Relaxed structures: Ti4C3O

Films of Ti4C3O with (11-20) faces were cut to different thicknesses. Each has the bulk's composition, and bare surfaces. Indices refer to the conventional cell of the ordered crystal (R-3m). On the cubic axes of the simpler crystal in which C and O aren't told apart, (11-20) is of the type {110}. The in-plane lattice was held at the bulk's, and all atoms relaxed.

The (11-20) surface of Ti4C3O (R-3m), 4.6 Å film, relaxed in r2SCAN (VASP):
24
Lattice="10.1286 0.0042 0 -0.9307 5.2296 0 0 0 16.0427" pbc="T T F"
C 2.455 1.402 6.453
C -0.465 2.615 6.482
C 6.743 3.832 6.453
Ti 8.773 0.687 6.618
Ti 6.001 1.98 6.641
Ti 3.197 3.254 6.641
Ti 0.425 4.547 6.618
O 5.064 0.002 6.683
C 0 0 8.021
Ti 3.567 0.667 8.021
C 7.372 1.306 8.021
Ti 0.895 1.984 8.021
O 4.599 2.617 8.021
Ti 8.303 3.25 8.021
C 1.825 3.928 8.021
Ti 5.631 4.567 8.021
O 5.064 0.002 9.36
Ti 8.773 0.687 9.425
Ti 6.001 1.98 9.401
Ti 3.197 3.254 9.401
Ti 0.425 4.547 9.425
C 2.455 1.402 9.589
C -0.465 2.615 9.561
C 6.743 3.832 9.589

The (11-20) surface of Ti4C3O (R-3m), 4.6 Å film, relaxed in PBEsol (Quantum ESPRESSO):
24
Lattice="10.0201 -0.0003 0 -0.9231 5.1866 0 0 0 16.0427" pbc="T T F"
C 2.403 1.381 6.462
C -0.462 2.593 6.486
C 6.694 3.805 6.462
Ti 8.674 0.654 6.623
Ti 0.423 4.532 6.623
O 5.01 0 6.669
Ti 5.926 1.943 6.655
Ti 3.171 3.243 6.655
C 0 0 8.021
Ti 3.532 0.671 8.021
C 7.293 1.284 8.021
Ti 0.887 1.974 8.021
O 4.548 2.593 8.021
Ti 8.21 3.213 8.021
C 1.804 3.903 8.021
Ti 5.565 4.515 8.021
O 5.01 0 9.374
Ti 8.674 0.654 9.42
Ti 5.926 1.943 9.388
Ti 3.171 3.243 9.388
Ti 0.423 4.532 9.42
C 2.403 1.381 9.581
C -0.462 2.593 9.556
C 6.694 3.805 9.581

The (11-20) surface of Ti4C3O (R-3m), 6.1 Å film, relaxed in r2SCAN (VASP):
32
Lattice="10.1286 0.0042 0 -0.9307 5.2296 0 0 0 17.5641" pbc="T T F"
C 2.44 1.376 6.465
C -0.465 2.615 6.523
C 6.757 3.858 6.465
Ti 8.775 0.714 6.642
Ti 0.423 4.52 6.642
O 5.064 0.002 6.709
Ti 5.994 2.019 6.686
Ti 3.204 3.214 6.686
C 0 0 7.942
Ti 3.567 0.637 7.888
Ti 5.631 4.597 7.888
C 7.355 1.316 7.978
Ti 0.907 1.966 7.954
O 4.599 2.617 7.997
Ti 8.291 3.268 7.954
C 1.843 3.917 7.978
O 5.064 0.002 9.567
Ti 8.756 0.653 9.61
C 2.308 1.303 9.587
C -0.465 2.615 9.622
C 6.89 3.931 9.587
Ti 0.442 4.58 9.61
Ti 6.096 1.982 9.676
Ti 3.102 3.252 9.676
Ti 3.669 0.6 10.878
Ti 0.889 1.905 10.922
O 4.599 2.617 10.855
Ti 8.309 3.329 10.922
Ti 5.528 4.634 10.878
C 0 0 11.041
C 7.223 1.243 11.099
C 1.975 3.99 11.099

The (11-20) surface of Ti4C3O (R-3m), 6.1 Å film, relaxed in PBEsol (Quantum ESPRESSO):
32
Lattice="10.0201 -0.0003 0 -0.9231 5.1866 0 0 0 17.5641" pbc="T T F"
C 2.406 1.367 6.479
C -0.462 2.593 6.531
C 6.691 3.819 6.479
O 5.01 0 6.688
Ti 8.677 0.689 6.657
Ti 5.918 1.981 6.706
Ti 3.179 3.205 6.706
Ti 0.42 4.497 6.657
Ti 3.541 0.642 7.908
Ti 5.556 4.544 7.908
C 0 0 7.965
C 7.28 1.296 7.993
Ti 0.898 1.954 7.967
O 4.548 2.593 8.02
Ti 8.199 3.232 7.967
C 1.817 3.891 7.993
O 5.01 0 9.544
Ti 8.66 0.639 9.597
C 2.278 1.297 9.571
C -0.462 2.593 9.599
C 6.819 3.889 9.571
Ti 0.437 4.548 9.597
Ti 6.018 1.951 9.656
Ti 3.079 3.235 9.656
Ti 3.64 0.612 10.858
Ti 0.882 1.904 10.907
O 4.548 2.593 10.876
Ti 8.215 3.282 10.907
Ti 5.457 4.575 10.858
C 0 0 11.034
C 7.152 1.226 11.085
C 1.945 3.96 11.085

The (11-20) surface of Ti4C3O (R-3m), 7.6 Å film, relaxed in r2SCAN (VASP):
40
Lattice="10.1286 0.0042 0 -0.9307 5.2296 0 0 0 19.0855" pbc="T T F"
C 2.462 1.372 6.464
C -0.465 2.615 6.497
C 6.735 3.862 6.464
Ti 8.771 0.71 6.619
Ti 0.427 4.523 6.619
O 5.064 0.002 6.741
Ti 5.987 2.023 6.686
Ti 3.211 3.211 6.686
C 0 0 7.927
Ti 3.56 0.642 7.937
Ti 5.637 4.591 7.937
C 7.364 1.315 7.973
Ti 0.884 1.965 7.992
O 4.599 2.617 8.04
Ti 8.314 3.269 7.992
C 1.834 3.919 7.973
O 5.064 0.002 9.543
Ti 8.75 0.655 9.543
C 2.328 1.318 9.543
Ti 6.08 1.995 9.543
C -0.465 2.615 9.543
Ti 3.118 3.239 9.543
C 6.87 3.916 9.543
Ti 0.448 4.579 9.543
O 4.599 2.617 11.046
Ti 3.56 0.642 11.149
C 7.364 1.315 11.113
Ti 0.884 1.965 11.093
Ti 8.314 3.269 11.093
C 1.834 3.919 11.113
Ti 5.637 4.591 11.149
C 0 0 11.158
O 5.064 0.002 12.345
Ti 5.987 2.023 12.4
Ti 3.211 3.211 12.4
Ti 8.771 0.71 12.467
Ti 0.427 4.523 12.467
C 2.462 1.372 12.622
C -0.465 2.615 12.589
C 6.735 3.862 12.622

The (11-20) surface of Ti4C3O (R-3m), 7.6 Å film, relaxed in PBEsol (Quantum ESPRESSO):
40
Lattice="10.0201 -0.0003 0 -0.9231 5.1866 0 0 0 19.0855" pbc="T T F"
C 2.422 1.359 6.485
C -0.462 2.593 6.515
C 6.675 3.827 6.485
Ti 8.672 0.685 6.638
Ti 0.425 4.502 6.638
O 5.01 0 6.734
Ti 5.918 1.984 6.709
Ti 3.179 3.202 6.709
C 0 0 7.949
Ti 3.527 0.647 7.958
C 7.287 1.296 7.994
Ti 0.876 1.953 8.005
O 4.548 2.593 8.048
Ti 8.221 3.234 8.005
C 1.81 3.89 7.994
Ti 5.57 4.54 7.958
O 5.01 0 9.543
Ti 8.657 0.642 9.543
C 2.292 1.309 9.543
Ti 6.002 1.968 9.543
C -0.462 2.593 9.543
Ti 3.095 3.218 9.543
C 6.805 3.878 9.543
Ti 0.44 4.544 9.543
O 4.548 2.593 11.038
C 0 0 11.136
Ti 3.527 0.647 11.128
C 7.287 1.296 11.092
Ti 0.876 1.953 11.08
Ti 8.221 3.234 11.08
C 1.81 3.89 11.092
Ti 5.57 4.54 11.128
O 5.01 0 12.352
Ti 8.672 0.685 12.448
Ti 5.918 1.984 12.377
Ti 3.179 3.202 12.377
Ti 0.425 4.502 12.448
C 2.422 1.359 12.601
C -0.462 2.593 12.571
C 6.675 3.827 12.601
